Relaxed structures: Fm-3m K2Se(110) on P-3m1 Sm2O2Se(01-11)

3 cells of K2Se(110) on 4 of Sm2O2Se(01-11), with [001] along [2-1-10]; the film is strained by +2.9% and −4.7% in the plane and +1.1% along its normal. The learned potential PET-MAD placed the film on the substrate, for up to three pairs of terminations. DFT then relaxed up to 6 Å on each side of the interface, with the rest of the substrate held and the rest of the film rigid, and the same atoms of each slab alone.

The interface (42 K, 48 O, 45 Se and 48 Sm atoms), relaxed in r2SCAN+rVV10:
183
Lattice="-7.8536 0 0 0 -15.439 0 0 0 48" pbc="T T F"
O -3.928 -12.352 6.53
O -0.001 -12.352 6.53
O -5.891 -4.633 6.53
O -1.965 -4.633 6.53
Se -5.89 -8.044 6.949
Se -1.963 -8.044 6.949
Se -3.927 -0.324 6.949
Se 0 -0.324 6.949
Sm -5.892 -13.311 7.052
Sm -1.965 -13.311 7.052
Sm -3.929 -5.592 7.052
Sm -0.002 -5.592 7.052
Sm -3.928 -10.333 7.407
Sm -0.001 -10.333 7.407
Sm -5.891 -2.613 7.407
Sm -1.965 -2.613 7.407
O -5.891 -11.273 8.103
O -1.964 -11.273 8.103
O -3.927 -3.553 8.103
O -0.001 -3.553 8.103
O -5.889 -13.872 9.22
O -1.962 -13.872 9.22
O -7.852 -6.153 9.22
O -3.925 -6.153 9.22
Sm -3.927 -14.877 9.891
Sm -0.001 -14.877 9.891
Sm -5.891 -7.157 9.891
Sm -1.964 -7.157 9.891
Se -3.928 -9.474 10.107
Se -0.001 -9.474 10.107
Se -5.891 -1.754 10.107
Se -1.965 -1.754 10.107
Sm -5.889 -11.817 10.248
Sm -1.962 -11.817 10.248
Sm -7.852 -4.098 10.248
Sm -3.925 -4.098 10.248
O -7.852 -12.798 10.923
O -3.925 -12.798 10.923
O -5.889 -5.079 10.923
O -1.962 -5.079 10.923
O -3.927 -15.335 12.116
O 0 -15.335 12.116
O -5.89 -7.616 12.116
O -1.963 -7.616 12.116
Sm -3.927 -8.646 12.873
Sm 0 -8.646 12.873
Sm -5.89 -0.927 12.873
Sm -1.963 -0.927 12.873
Se -5.89 -10.945 13.008
Se -1.963 -10.945 13.008
Se -3.927 -3.225 13.008
Se 0 -3.225 13.008
Sm -3.927 -13.243 13.143
Sm 0 -13.243 13.143
Sm -5.89 -5.524 13.143
Sm -1.963 -5.524 13.143
O -5.89 -14.274 13.9
O -1.963 -14.274 13.9
O -3.927 -6.554 13.9
O 0 -6.554 13.9
O -3.927 -9.114 15.169
O 0 -9.114 15.169
O -5.89 -1.394 15.169
O -1.963 -1.394 15.169
Sm -5.89 -10.144 15.926
Sm -1.963 -10.144 15.926
Sm -3.927 -2.425 15.926
Sm 0 -2.425 15.926
Se -3.927 -12.443 16.061
Se 0 -12.443 16.061
Se -5.89 -4.723 16.061
Se -1.963 -4.723 16.061
Sm -5.89 -14.741 16.195
Sm -1.963 -14.741 16.195
Sm -3.927 -7.022 16.195
Sm 0 -7.022 16.195
O -5.89 -8.052 16.953
O -1.963 -8.052 16.953
O -3.927 -0.333 16.953
O 0 -0.333 16.953
O -5.862 -10.6 18.238
O -1.968 -10.598 18.245
O -3.919 -2.877 18.205
O -0.028 -2.869 18.188
Sm -5.908 -3.9 18.85
Sm -1.967 -3.883 18.926
Sm -7.851 -11.658 18.974
Sm -3.904 -11.619 19.039
Se -3.929 -6.235 19.027
Se -0.005 -6.244 19.025
Se -5.877 -13.926 19.136
Se -1.967 -13.936 19.18
Sm -5.867 -8.528 19.263
Sm -1.964 -8.518 19.282
Sm -3.91 -0.802 19.299
Sm -0.036 -0.783 19.274
O -5.931 -1.822 19.917
O -7.825 -9.543 19.997
O -1.947 -1.836 20.035
O -3.928 -9.524 20.11
O -5.953 -4.481 21.009
O -1.974 -4.46 21.124
O -7.818 -12.152 21.228
O -3.891 -12.112 21.315
Sm -3.959 -5.452 21.759
Sm -0.009 -5.439 21.783
Sm -5.854 -13.117 21.973
Sm -5.956 -2.415 22.112
Sm -1.998 -13.129 22.191
Sm -7.795 -10.056 22.215
Se -3.971 -0.079 22.239
Se -1.918 -7.641 22.261
Sm -2.031 -2.5 22.381
Se -7.818 -15.425 22.476
Sm -3.852 -9.999 22.466
Se -5.914 -7.614 22.486
O -4.06 -3.428 22.586
O -7.836 -3.468 22.836
O -1.849 -10.991 22.924
O -5.89 -11.073 23.018
Se -2.917 -13.548 25.266
K -4.727 -0.746 25.348
K -1.216 -6.223 25.388
K -5.011 -6.051 25.434
K -1.197 -11.001 25.535
Se -2.755 -3.353 25.508
K -0.894 -0.692 25.478
K -5.21 -11.261 25.59
Se -3.324 -8.75 25.613
K -4.87 -13.662 28.144
K -1.098 -13.726 28.147
Se -6.973 -6.015 28.094
K -4.846 -3.423 28.088
Se -6.817 -0.787 28.107
Se -7.035 -11.178 28.225
K -1.205 -8.579 28.187
K -0.961 -3.388 28.171
K -5.074 -8.607 28.267
Se -3.022 -13.712 30.883
K -5.024 -11.138 30.881
K -1.023 -11.139 30.88
Se -3.022 -8.566 30.883
K -5.024 -5.991 30.881
K -1.023 -5.993 30.88
Se -3.022 -3.419 30.883
K -5.024 -0.845 30.881
K -1.023 -0.847 30.88
K -4.95 -13.713 33.609
K -1.097 -13.711 33.61
Se -6.949 -11.139 33.611
K -4.95 -8.566 33.609
K -1.097 -8.565 33.61
Se -6.949 -5.993 33.611
K -4.95 -3.42 33.609
K -1.097 -3.418 33.61
Se -6.949 -0.846 33.611
Se -3.022 -13.712 36.34
K -5.024 -11.138 36.339
K -1.023 -11.139 36.338
Se -3.022 -8.566 36.34
K -5.024 -5.991 36.339
K -1.023 -5.993 36.338
Se -3.022 -3.419 36.34
K -5.024 -0.845 36.339
K -1.023 -0.847 36.338
K -4.957 -13.711 39.011
K -1.093 -13.71 39.015
K -4.957 -8.564 39.011
K -1.093 -8.564 39.015
K -4.957 -3.418 39.011
K -1.093 -3.418 39.015
Se -6.953 -11.136 39.149
Se -6.953 -5.99 39.149
Se -6.953 -0.844 39.149
Se -3.028 -13.707 41.594
Se -3.028 -8.561 41.594
Se -3.028 -3.415 41.594
K -4.878 -11.131 41.782
K -1.177 -11.134 41.78
K -4.878 -5.985 41.782
K -1.177 -5.987 41.78
K -4.878 -0.839 41.782
K -1.177 -0.841 41.78

The strained slab of Fm-3m K2Se(110) alone (42 K and 21 Se atoms), relaxed in r2SCAN+rVV10:
63
Lattice="-7.8536 0 0 0 -15.439 0 0 0 30.24" pbc="T T F"
K -4.894 -11.144 6.945
K -1.195 -0.859 6.943
K -1.199 -11.149 6.974
K -4.907 -5.998 6.958
K -1.2 -6.004 6.962
K -4.902 -0.852 6.961
Se -3.041 -13.722 7.146
Se -3.053 -8.571 7.157
Se -3.046 -3.43 7.151
Se -6.968 -11.161 9.598
Se -6.972 -6.009 9.595
Se -6.961 -0.866 9.595
K -4.976 -13.733 9.726
K -1.094 -13.74 9.723
K -4.987 -8.588 9.729
K -1.097 -8.579 9.725
K -4.975 -3.451 9.732
K -1.095 -3.431 9.719
Se -3.03 -13.739 12.398
K -5.032 -11.164 12.396
K -1.031 -11.166 12.395
Se -3.03 -8.593 12.398
K -5.032 -6.018 12.396
K -1.031 -6.02 12.395
Se -3.03 -3.446 12.398
K -5.032 -0.872 12.396
K -1.031 -0.874 12.395
K -4.958 -13.739 15.124
K -1.105 -13.738 15.125
Se -6.957 -11.166 15.126
K -4.958 -8.593 15.124
K -1.105 -8.591 15.125
Se -6.957 -6.019 15.126
K -4.958 -3.447 15.124
K -1.105 -3.445 15.125
Se -6.957 -0.873 15.126
Se -3.03 -13.739 17.855
K -5.032 -11.164 17.854
K -1.031 -11.166 17.853
Se -3.03 -8.593 17.855
K -5.032 -6.018 17.854
K -1.031 -6.02 17.853
Se -3.03 -3.446 17.855
K -5.032 -0.872 17.854
K -1.031 -0.874 17.853
K -4.965 -13.738 20.526
K -1.101 -13.737 20.53
K -4.965 -8.591 20.526
K -1.101 -8.591 20.53
K -4.965 -3.445 20.526
K -1.101 -3.444 20.53
Se -6.961 -11.163 20.664
Se -6.961 -6.017 20.664
Se -6.961 -0.87 20.664
Se -3.036 -13.734 23.109
Se -3.036 -8.588 23.109
Se -3.036 -3.441 23.109
K -4.886 -11.158 23.297
K -1.185 -11.16 23.295
K -4.886 -6.012 23.297
K -1.185 -6.014 23.295
K -4.886 -0.865 23.297
K -1.185 -0.868 23.295
